Relaxed structures from a DFT study of a regular Hf-O bond near the interface of amorphous HfO2 on amorphous InGaZn4O7

They can include metastable forms and reference structures, such as a clean host or a free molecule. Learned potentials proposed many of the starting structures, and made any amorphous part.

A reaction's end (Ga11H2Hf40In11O157Zn44), relaxed in r2SCAN:
265
Lattice="11 0 0 0 11 0 0 0 26.5684" pbc="T T T"
O 4.398 8.62 0.15
O 10.955 7.12 0.555
O 2.96 6.483 0.671
In 1.46 2.522 0.852
O 6.784 8.972 0.911
O 9.722 9.499 0.867
Zn 7.347 7.111 1.11
Zn 0.16 10.786 1.058
O 6.182 5.553 1.318
Zn 5.91 1.797 1.429
O 1.298 4.485 1.487
Zn 2.866 8.369 1.456
O 1.871 9.969 1.476
O 5.177 10.982 1.527
In 7.996 10.515 1.583
O 10.858 1.573 2.03
Zn 4.433 6.018 1.972
Zn 3.332 0.066 2.147
Zn 10.171 7.93 2.176
O 7.803 1.444 2.316
O 2.627 1.863 2.475
Zn 5.545 9.143 2.496
O 5.406 3.246 2.581
O 8.906 4.129 2.677
Zn 6.931 4.37 2.695
Ga 9.302 2.364 2.779
O 8.43 7.26 2.782
O 4.25 7.804 2.88
Zn 1.48 5.183 3.23
O 3.461 5.423 3.616
O 7.055 9.958 3.574
Zn 0.991 1.845 3.716
In 3.74 3.216 3.735
O 0.119 6.512 3.652
O 10.268 9.181 3.902
O 3.995 10.586 4.003
In 9.051 5.715 4.12
Zn 5.796 0.24 4.366
O 1.726 3.528 4.447
Zn 8.215 8.694 4.45
O 9.964 1.882 4.517
O 7.098 4.886 4.622
Ga 3.633 7.053 4.6
O 2.198 8.355 4.568
Zn 10.148 10.944 4.715
Ga 0.41 7.962 4.762
O 5.036 2.06 5.024
O 1.277 0.301 5.084
Ga 2.745 10.035 5.16
Zn 6.371 3.364 5.463
O 8.28 7.204 5.668
O 5.056 7.384 5.72
Zn 1.052 4.694 5.919
O 10.053 4.966 5.862
Zn 9.566 3.074 6.103
Zn 6.535 6.146 6.095
O 8.901 10.395 6.097
O 2.382 6.098 6.265
O 6.017 10.846 6.372
Ga 1.189 1.357 6.633
O 0.096 7.941 6.567
O 7.773 2.426 6.723
Zn 5.372 8.99 6.745
Zn 4.681 1.3 6.755
Ga 7.695 0.509 6.925
O 0.463 2.999 6.922
O 5.353 4.504 6.864
O 3.304 9.501 6.875
In 9.47 6.58 7.323
O 2.859 1.139 7.393
Zn 10.203 9.569 7.36
Zn 3.718 5.304 7.465
Zn 1.999 7.666 7.538
O 0.113 0.298 7.696
O 7.627 5.537 7.965
In 6.588 3.659 8.403
O 6.353 8.352 8.354
O 5.243 2.019 8.486
Ga 2.668 10.464 8.455
O 7.718 0.277 8.736
Zn 0.644 3.888 8.714
O 10.687 5.573 8.73
O 9.411 8.388 8.741
O 3.504 6.907 8.834
O 1.472 9.086 8.828
O 2.609 4.149 8.865
Zn 3.326 2.363 9.188
Ga 0.24 0.924 9.433
Zn 4.639 8.366 9.459
Zn 5.745 0.551 9.616
In 6.734 6.462 9.607
O 4.198 10.258 9.583
O 2.044 0.78 9.823
O 10.668 2.596 9.794
In 7.718 9.346 9.787
O 5.344 4.892 10.007
In 10.961 8.932 10.302
Zn 8.269 1.36 10.395
O 7.375 3.129 10.392
In 3.292 5.516 10.425
O 10.115 10.862 10.369
Ga 10.275 5.919 10.464
O 8.424 6.12 10.88
O 6.041 7.984 10.868
O 4.09 2.091 11.015
O 0.545 7.102 11.073
O 6.903 10.976 11.073
Zn 5.584 3.356 11.345
O 8.932 8.853 11.489
In 3.318 10.986 11.515
Zn 8.41 4.272 11.643
O 10.408 4.551 11.713
Zn 10.769 2.632 11.754
O 1.575 9.787 11.909
O 2.288 4.592 12.04
O 3.704 6.872 12.102
O 9.08 1.59 12.245
Zn 2.063 7.952 12.189
Zn 9.417 10.618 12.225
Zn 2.754 2.674 12.354
Zn 8.282 7.386 12.555
Ga 5.16 7.93 12.59
O 4.683 9.719 12.569
O 1.031 1.843 12.936
Zn 6.353 10.748 12.909
Zn 0.591 5.426 13.042
O 5.156 4.014 13.136
O 3.691 0.93 13.446
O 6.533 6.988 13.431
O 8.18 4.068 13.571
Zn 3.509 5.154 13.566
O 6.492 1.594 13.71
Zn 1.037 10.85 13.657
Ga 8.227 2.228 13.802
O 1.381 7.097 13.781
O 9.519 6.642 13.889
O 10.192 9.928 13.853
Zn 6.48 5.05 14.004
O 7.125 9.54 14.241
O 3.001 3.237 14.346
Zn 10.735 8.089 14.311
O 10.979 4.271 14.6
Zn 4.057 10.249 14.578
Hf 4.802 2.228 14.659
O 4.501 8.186 14.71
O 2.18 9.682 14.849
Hf 1.208 2.701 14.957
O 9.177 1.373 15.097
Hf 9.29 5.218 15.338
Hf 8.698 10.291 15.312
O 3.13 5.753 15.409
Hf 2.563 7.703 15.431
O 1.01 0.826 15.489
Hf 6.476 7.803 15.536
O 7.274 5.85 15.629
O 4.708 0.678 16.01
O 5.154 3.748 16.026
H 10.501 2.254 16.139
O 8.421 8.328 16.116
O 0.615 7.981 16.153
O 8.261 3.695 16.283
O 7.419 0.419 16.482
H 10.602 2.906 16.532
O 10.191 10.033 16.611
O 1.927 3.292 16.799
Hf 1.271 10.268 16.818
O 5.36 6.546 17.015
O 5.825 9.082 16.998
Hf 3.44 4.646 17.095
O 9.815 6.035 17.097
O 2.875 8.77 17.195
Hf 8.584 1.923 17.263
Hf 6.639 4.715 17.407
Hf 10.04 8.046 17.44
Hf 5.772 0.053 17.649
O 1.891 0.678 18.033
Hf 4.44 7.905 18.203
O 10.119 1.091 18.299
O 10.381 3.635 18.277
O 2.965 6.217 18.302
O 7.25 2.915 18.395
Hf 0.935 2.332 18.544
O 4.907 4.27 18.503
O 0.274 9.402 18.644
O 7.694 5.854 18.755
O 7.542 0.398 18.916
O 8.712 8.693 18.906
O 4.719 9.859 18.981
O 5.055 1.481 19.187
Hf 9.589 5.165 19.248
O 2.33 3.793 19.253
O 0.274 6.837 19.343
Hf 9.377 10.613 19.567
O 5.622 7.414 19.835
Hf 4.194 3.226 20.092
Hf 1.847 5.67 20.099
Hf 7.648 7.697 20.296
Hf 7.229 2.015 20.358
Hf 1.058 8.768 20.357
O 0.654 1.991 20.532
O 8.637 3.687 20.464
O 2.759 7.575 20.587
O 2.384 10.313 20.552
Hf 4.345 10.968 20.561
O 9.004 1.139 20.848
O 10.953 4.701 20.816
O 8.98 6.448 20.982
O 5.888 3.415 21.129
O 10.88 10.345 21.057
O 3.342 1.664 21.209
O 3.583 5.016 21.198
O 8.345 9.536 21.272
O 6.176 0.504 21.396
Hf 10.042 2.76 21.574
Hf 4.685 7.377 21.674
Hf 1.59 0.704 21.861
O 4.695 9.45 21.901
O 10.97 8.002 22.069
O 6.701 8 22.163
O 1.425 5.965 22.332
Hf 10.222 5.904 22.504
O 5.751 5.89 22.647
O 7.823 2.506 22.683
Hf 6.578 10.049 22.723
Hf 9.876 9.867 22.845
O 10.843 1.156 22.952
O 1.737 3.274 22.967
Hf 6.551 4.072 22.989
O 1.672 9.74 23.022
O 10.297 3.935 23.234
Hf 2.964 4.695 23.152
O 3.572 7.293 23.373
O 8.274 5.48 23.46
Hf 1.543 7.731 23.473
O 4.631 3.493 23.647
O 8.277 10.874 23.571
O 2.353 1.012 23.808
O 8.845 8.253 23.773
Hf 7.108 7.079 24.094
O 5.722 0.589 24.224
Hf 0.545 2.472 24.493
O 10.969 6.72 24.489
O 6.051 8.888 24.513
Hf 7.76 1.508 24.657
O 10.788 9.667 24.727
Hf 4.062 1.895 24.861
Zn 9.143 4.136 24.927
O 2.473 5.676 24.879
O 7.189 3.577 24.988
Hf 1.847 10.437 25.025
O 9.548 2.088 25.117
O 5.601 6.114 25.259
O 2.151 8.415 25.302
Hf 3.916 7.167 25.483
O 2.401 2.918 25.601
Hf 9.854 8.099 25.645
O 3.67 0.033 25.776
O 10.99 4.103 25.764
O 8.189 7.008 25.912
O 0.815 0.884 26.063
Hf 5.563 10.185 26.066
O 7.281 0.393 26.322
Zn 5.91 4.403 26.273
O 5.115 2.604 26.384
Hf 1.1 5.647 26.415

A reaction's end (Ga11H2Hf40In11O157Zn44), relaxed in r2SCAN:
265
Lattice="11 0 0 0 11 0 0 0 26.5684" pbc="T T T"
O 4.369 8.623 0.164
O 10.949 7.121 0.553
O 2.938 6.489 0.669
In 1.468 2.512 0.832
O 6.766 8.973 0.916
O 9.714 9.502 0.862
Zn 0.167 10.779 1.046
Zn 7.334 7.114 1.114
O 6.172 5.553 1.324
Zn 5.913 1.786 1.407
O 1.299 4.473 1.474
Zn 2.844 8.367 1.471
O 5.154 10.98 1.536
O 1.836 9.951 1.579
In 7.989 10.513 1.581
O 10.864 1.572 2.015
Zn 4.423 6.028 1.965
Zn 3.317 0.058 2.168
Zn 10.174 7.938 2.172
O 7.807 1.436 2.328
O 2.63 1.866 2.463
Zn 5.533 9.146 2.506
O 5.424 3.225 2.583
O 8.912 4.126 2.663
Zn 6.936 4.365 2.687
Ga 9.309 2.36 2.766
O 8.433 7.258 2.777
O 4.245 7.801 2.887
Zn 1.484 5.172 3.216
O 3.464 5.415 3.61
O 0.128 6.507 3.645
O 7.053 9.953 3.575
Zn 0.996 1.841 3.705
In 3.749 3.211 3.723
O 10.267 9.173 3.901
O 4.005 10.585 4.018
In 9.062 5.709 4.106
Zn 5.806 0.247 4.366
O 1.734 3.521 4.44
Zn 8.215 8.681 4.432
O 9.975 1.881 4.506
O 7.111 4.882 4.615
Ga 3.636 7.043 4.603
O 2.204 8.349 4.579
Zn 10.155 10.942 4.699
Ga 0.415 7.958 4.756
O 5.042 2.061 5.025
O 1.281 0.295 5.083
Ga 2.749 10.029 5.164
Zn 6.38 3.362 5.454
O 8.292 7.199 5.659
O 5.064 7.375 5.718
O 10.067 4.96 5.85
Zn 1.065 4.686 5.911
Zn 9.579 3.069 6.091
Zn 6.548 6.142 6.085
O 8.916 10.404 6.093
O 2.396 6.092 6.261
O 6.028 10.847 6.376
Ga 1.198 1.349 6.631
O 0.107 7.94 6.565
O 7.785 2.425 6.723
Zn 5.385 8.987 6.734
Zn 4.69 1.302 6.756
Ga 7.708 0.508 6.921
O 0.473 2.991 6.919
O 5.371 4.5 6.863
O 3.316 9.491 6.878
In 9.486 6.573 7.307
Zn 10.209 9.569 7.346
O 2.87 1.131 7.387
Zn 3.735 5.301 7.458
Zn 2.018 7.666 7.532
O 0.134 0.288 7.707
O 7.649 5.529 7.955
O 6.369 8.346 8.342
In 6.611 3.652 8.395
O 5.255 2.019 8.492
Ga 2.69 10.46 8.455
O 7.736 0.271 8.736
Zn 0.666 3.881 8.707
O 10.706 5.565 8.71
O 9.418 8.389 8.732
O 3.529 6.899 8.83
O 1.501 9.077 8.837
O 2.629 4.147 8.863
Zn 3.342 2.362 9.197
Ga 0.272 0.921 9.441
Zn 4.661 8.358 9.451
Zn 5.791 0.542 9.592
In 6.756 6.46 9.59
O 4.236 10.257 9.571
O 2.077 0.779 9.821
O 10.704 2.593 9.807
In 7.726 9.341 9.79
O 5.377 4.886 10.007
In 10.957 8.928 10.274
Zn 8.308 1.354 10.403
O 7.4 3.118 10.384
In 3.328 5.501 10.42
Ga 10.296 5.913 10.441
O 10.145 10.867 10.387
O 8.449 6.114 10.861
O 6.085 7.992 10.858
O 4.089 2.115 11.035
O 0.564 7.104 11.045
O 6.933 10.986 11.082
Zn 5.607 3.347 11.339
In 3.395 0.006 11.5
O 8.955 8.857 11.483
Zn 8.442 4.263 11.625
O 10.443 4.557 11.701
Zn 10.813 2.636 11.768
O 1.639 9.803 11.877
O 2.328 4.596 12.054
O 3.748 6.891 12.065
Zn 2.11 7.957 12.106
Zn 9.433 10.613 12.245
O 9.116 1.591 12.253
Zn 2.756 2.659 12.422
Zn 8.303 7.376 12.527
Ga 5.199 7.942 12.583
O 4.741 9.737 12.563
Zn 6.407 10.765 12.93
O 1.03 1.872 13.009
Zn 0.638 5.467 12.994
O 5.185 3.999 13.139
O 6.566 6.991 13.425
O 3.734 0.943 13.45
O 8.222 4.073 13.55
Zn 1.105 10.813 13.545
Zn 3.546 5.12 13.565
O 1.414 7.152 13.716
O 6.561 1.593 13.764
Ga 8.29 2.235 13.817
O 9.55 6.668 13.856
O 10.198 9.94 13.877
Zn 6.517 5.045 14.004
Zn 10.759 8.109 14.308
O 7.144 9.555 14.294
O 2.996 3.219 14.413
O 0.032 4.344 14.591
Zn 4.125 10.271 14.589
Hf 4.84 2.249 14.674
O 4.554 8.219 14.689
O 2.217 9.749 14.862
O 9.301 1.37 15.096
Hf 1.16 2.803 15.073
H 10.82 0.851 15.307
Hf 9.322 5.273 15.32
O 0.811 0.763 15.373
O 3.173 5.789 15.363
Hf 2.601 7.726 15.35
Hf 8.712 10.235 15.405
Hf 6.511 7.801 15.543
O 7.297 5.864 15.631
O 4.81 0.697 16.004
O 5.216 3.789 16.002
O 0.67 7.88 16.119
O 8.472 8.293 16.149
O 8.304 3.729 16.186
O 7.617 0.436 16.627
H 10.861 2.497 16.574
O 10.297 9.958 16.614
O 2.006 3.425 16.83
Hf 1.349 10.202 16.861
O 5.334 6.536 16.988
O 5.906 9.084 17.025
Hf 3.521 4.769 17.095
O 9.829 5.989 17.112
O 2.937 8.764 17.128
Hf 8.88 2.074 17.184
Hf 6.685 4.657 17.388
Hf 10.164 7.977 17.493
Hf 5.864 0.075 17.681
O 1.901 0.765 17.879
Hf 4.478 7.934 18.182
O 10.142 0.979 18.345
O 7.346 2.844 18.329
Hf 0.881 2.394 18.429
O 10.178 3.551 18.387
O 2.998 6.268 18.357
O 4.943 4.262 18.493
O 0.521 9.273 18.584
O 7.661 5.849 18.736
O 4.68 9.908 18.941
O 8.834 8.661 18.954
O 7.398 0.23 19.104
O 5.081 1.523 19.197
O 2.27 3.827 19.292
Hf 9.53 5.194 19.283
O 0.201 6.767 19.282
Hf 9.273 10.64 19.603
O 5.617 7.454 19.839
Hf 4.157 3.259 20.083
Hf 1.794 5.678 20.13
Hf 7.174 2.031 20.334
Hf 7.639 7.744 20.319
Hf 1.081 8.834 20.415
O 0.612 2.017 20.475
O 8.545 3.738 20.548
O 2.368 10.384 20.533
Hf 4.348 10.997 20.552
O 2.696 7.586 20.676
O 8.948 1.187 20.848
O 10.901 4.718 20.836
O 8.919 6.458 21.008
O 10.827 10.358 21.033
O 5.848 3.425 21.134
O 3.331 1.699 21.176
O 3.567 5.039 21.212
O 8.301 9.547 21.308
O 6.12 0.554 21.461
Hf 10.015 2.789 21.548
Hf 4.67 7.364 21.681
Hf 1.559 0.786 21.816
O 4.675 9.454 21.874
O 10.937 7.976 22.062
O 6.672 8.009 22.184
O 1.394 5.931 22.348
Hf 10.17 5.912 22.535
O 7.776 2.487 22.731
O 5.744 5.892 22.658
Hf 6.536 10.067 22.741
Hf 9.864 9.856 22.85
O 10.819 1.17 22.938
O 1.703 3.235 22.919
Hf 6.534 4.064 22.992
O 1.601 9.723 22.96
O 10.27 3.928 23.243
Hf 2.928 4.662 23.154
O 3.566 7.301 23.378
Hf 1.533 7.714 23.45
O 8.254 5.474 23.489
O 4.608 3.486 23.645
O 8.259 10.854 23.596
O 2.371 0.992 23.759
O 8.844 8.229 23.769
Hf 7.082 7.082 24.102
O 5.697 0.579 24.251
Hf 0.501 2.481 24.482
O 10.961 6.72 24.493
O 6.021 8.889 24.529
Hf 7.745 1.507 24.662
O 10.765 9.678 24.73
Hf 4.044 1.883 24.857
Zn 9.109 4.136 24.946
O 2.459 5.676 24.872
O 7.161 3.575 25.014
Hf 1.822 10.442 24.962
O 9.53 2.081 25.137
O 5.581 6.122 25.272
O 2.138 8.432 25.27
Hf 3.897 7.176 25.483
O 2.365 2.924 25.555
Hf 9.842 8.099 25.647
O 3.628 0.028 25.779
O 10.96 4.11 25.761
O 8.175 7.019 25.919
O 0.813 0.874 26.044
Hf 5.53 10.188 26.083
O 7.239 0.415 26.348
Zn 5.88 4.403 26.281
O 5.061 2.612 26.394
Hf 1.085 5.644 26.409

A reaction's end (Ga11H2Hf40In11O157Zn44), relaxed in r2SCAN:
265
Lattice="11 0 0 0 11 0 0 0 26.5684" pbc="T T T"
O 4.387 8.613 0.146
O 10.948 7.111 0.553
O 2.953 6.474 0.662
In 1.46 2.507 0.852
O 6.775 8.965 0.912
O 9.716 9.49 0.868
Zn 7.34 7.105 1.113
Zn 0.159 10.775 1.054
O 6.175 5.546 1.318
Zn 5.902 1.79 1.428
O 1.289 4.473 1.483
Zn 2.859 8.362 1.455
O 1.859 9.957 1.508
O 5.166 10.976 1.524
In 7.991 10.508 1.584
O 10.854 1.565 2.027
Zn 4.426 6.014 1.97
Zn 3.325 0.057 2.16
Zn 10.169 7.924 2.178
O 7.798 1.438 2.318
O 2.623 1.857 2.48
Zn 5.539 9.139 2.501
O 5.398 3.239 2.579
O 8.9 4.122 2.68
Zn 6.924 4.363 2.698
Ga 9.298 2.357 2.779
O 8.427 7.255 2.782
O 4.243 7.799 2.879
Zn 1.472 5.176 3.225
O 3.453 5.42 3.616
O 7.05 9.954 3.576
Zn 0.986 1.84 3.718
In 3.736 3.213 3.739
O 0.117 6.512 3.652
O 10.261 9.177 3.908
O 3.997 10.582 4.012
In 9.046 5.711 4.122
Zn 5.797 0.241 4.375
O 1.72 3.526 4.446
Zn 8.212 8.689 4.449
O 9.963 1.879 4.518
O 7.091 4.885 4.624
Ga 3.629 7.05 4.603
O 2.196 8.354 4.577
Zn 10.145 10.941 4.721
Ga 0.407 7.961 4.766
O 5.034 2.063 5.03
O 1.275 0.299 5.091
Ga 2.744 10.033 5.169
Zn 6.369 3.366 5.475
O 8.277 7.202 5.67
O 5.054 7.386 5.716
Zn 1.052 4.694 5.921
O 10.052 4.965 5.863
Zn 9.568 3.072 6.106
Zn 6.531 6.147 6.098
O 8.901 10.398 6.107
O 2.382 6.095 6.274
O 6.018 10.85 6.378
Ga 1.189 1.358 6.639
O 0.094 7.943 6.572
O 7.774 2.428 6.731
Zn 5.372 8.991 6.744
Zn 4.681 1.303 6.764
Ga 7.696 0.51 6.937
O 0.466 3.002 6.927
O 5.354 4.51 6.877
O 3.307 9.503 6.884
In 9.47 6.583 7.324
O 2.859 1.142 7.398
Zn 10.204 9.572 7.37
Zn 3.716 5.308 7.486
Zn 1.992 7.662 7.553
O 0.11 0.305 7.704
O 7.633 5.537 7.97
O 6.354 8.351 8.348
In 6.592 3.661 8.413
O 5.242 2.025 8.494
Ga 2.672 10.467 8.463
Zn 0.649 3.897 8.718
O 10.699 5.585 8.726
O 7.712 0.28 8.75
O 3.5 6.902 8.848
O 9.41 8.397 8.752
O 1.469 9.093 8.835
O 2.611 4.157 8.892
Zn 3.325 2.367 9.201
Ga 0.246 0.936 9.44
Zn 4.638 8.364 9.453
Zn 5.754 0.56 9.625
In 6.738 6.472 9.605
O 4.207 10.26 9.589
O 2.049 0.783 9.826
O 10.676 2.607 9.803
In 7.715 9.355 9.8
O 5.355 4.902 10.028
In 10.959 8.951 10.313
Zn 8.279 1.365 10.427
O 7.377 3.13 10.4
O 10.115 10.887 10.386
In 3.3 5.513 10.458
Ga 10.283 5.933 10.458
O 8.434 6.137 10.873
O 6.058 8.011 10.859
O 4.087 2.103 11.025
O 0.546 7.117 11.079
O 6.91 10.997 11.095
Zn 5.582 3.359 11.356
O 8.945 8.878 11.5
In 3.341 10.992 11.518
Zn 8.416 4.285 11.633
O 10.419 4.564 11.706
Zn 10.777 2.643 11.761
O 1.596 9.804 11.92
O 2.302 4.585 12.096
O 3.714 6.907 12.078
Zn 2.073 7.965 12.181
Zn 9.426 10.639 12.246
O 9.093 1.611 12.291
Zn 2.763 2.66 12.416
Zn 8.3 7.399 12.549
Ga 5.17 7.952 12.577
O 4.717 9.748 12.597
Zn 6.396 10.783 12.945
O 1.023 1.831 12.951
Zn 0.56 5.46 13.058
O 5.123 3.998 13.16
O 3.722 0.968 13.434
O 6.548 7.02 13.413
O 8.161 4.118 13.551
Zn 3.47 5.099 13.64
Zn 1.064 10.863 13.682
O 6.56 1.62 13.778
O 1.404 7.115 13.781
Ga 8.288 2.29 13.865
O 9.553 6.68 13.876
O 10.223 9.976 13.872
Zn 6.459 5.079 13.988
Zn 10.761 8.126 14.332
O 7.18 9.587 14.278
O 2.937 3.189 14.476
O 10.895 4.272 14.582
Zn 4.089 10.258 14.589
Hf 4.824 2.235 14.668
O 4.527 8.195 14.722
O 2.201 9.711 14.875
Hf 1.085 2.69 14.972
O 9.345 1.549 15.181
Hf 9.275 5.271 15.336
O 3.109 5.739 15.449
Hf 2.591 7.701 15.432
Hf 8.761 10.326 15.368
Hf 6.515 7.847 15.529
O 1.01 0.84 15.57
O 7.267 5.906 15.604
O 4.812 0.647 15.978
O 5.148 3.796 16
O 8.481 8.353 16.116
O 8.191 3.766 16.219
O 0.656 7.936 16.16
O 7.55 0.462 16.533
O 10.27 9.996 16.614
O 1.626 3.4 16.807
Hf 1.319 10.275 16.857
O 5.398 6.59 17.016
O 5.889 9.095 17.026
Hf 3.333 4.568 17.113
O 9.816 6.023 17.124
Hf 8.712 2.082 17.224
O 2.908 8.775 17.193
H 3.346 2.148 17.362
H 4.044 2.408 17.447
Hf 6.583 4.733 17.365
Hf 10.109 8.028 17.47
Hf 5.868 0.042 17.663
O 1.914 0.736 18.061
O 10.173 3.509 18.107
Hf 4.463 7.911 18.2
O 10.136 1.025 18.285
O 7.225 2.867 18.33
O 2.955 6.193 18.279
Hf 0.842 2.322 18.528
O 4.877 4.287 18.495
O 0.341 9.394 18.647
O 7.67 5.829 18.746
O 8.756 8.663 18.919
O 7.491 0.272 19.003
O 4.72 9.878 18.97
O 5.12 1.482 19.234
O 2.301 3.789 19.202
Hf 9.534 5.117 19.201
O 0.276 6.846 19.318
Hf 9.357 10.601 19.57
O 5.628 7.418 19.837
Hf 4.179 3.236 20.088
Hf 1.833 5.67 20.066
Hf 7.184 1.981 20.313
Hf 7.652 7.692 20.297
O 8.612 3.649 20.408
Hf 1.069 8.77 20.377
O 0.602 2.001 20.529
O 2.763 7.564 20.574
O 2.386 10.315 20.558
Hf 4.351 10.968 20.562
O 10.93 4.67 20.74
O 8.967 1.121 20.841
O 8.969 6.409 20.946
O 5.881 3.408 21.118
O 10.871 10.342 21.055
O 3.318 1.67 21.173
O 3.559 4.992 21.18
O 8.342 9.514 21.289
O 6.157 0.511 21.443
Hf 9.979 2.74 21.583
Hf 4.681 7.377 21.673
Hf 1.57 0.717 21.839
O 4.696 9.439 21.899
O 10.943 7.985 22.066
O 6.698 7.98 22.166
O 1.4 5.948 22.306
Hf 10.215 5.891 22.47
O 5.728 5.875 22.644
O 7.851 2.526 22.682
Hf 6.582 10.034 22.73
Hf 9.874 9.865 22.849
O 10.829 1.146 22.954
O 1.732 3.263 22.969
Hf 6.538 4.063 22.976
O 1.639 9.718 23.002
Hf 2.955 4.689 23.141
O 10.294 3.939 23.213
O 8.265 5.482 23.44
O 3.55 7.275 23.359
Hf 1.521 7.71 23.472
O 4.617 3.48 23.636
O 8.273 10.882 23.568
O 2.357 0.995 23.781
O 8.819 8.267 23.79
Hf 7.098 7.069 24.1
O 5.718 0.585 24.239
Hf 0.535 2.468 24.491
O 10.946 6.712 24.479
O 6.034 8.878 24.513
Hf 7.752 1.506 24.663
O 10.78 9.658 24.732
Hf 4.055 1.885 24.857
Zn 9.132 4.141 24.908
O 2.451 5.675 24.865
O 7.176 3.577 24.979
Hf 1.836 10.431 25
O 9.539 2.093 25.115
O 5.587 6.108 25.258
O 2.144 8.412 25.289
Hf 3.903 7.164 25.476
O 2.39 2.904 25.597
Hf 9.84 8.091 25.646
O 10.979 4.101 25.749
O 3.654 0.023 25.77
O 8.181 6.988 25.914
O 0.809 0.872 26.053
Hf 5.551 10.181 26.069
O 7.279 0.387 26.325
Zn 5.902 4.398 26.272
O 5.106 2.598 26.381
Hf 1.089 5.636 26.413
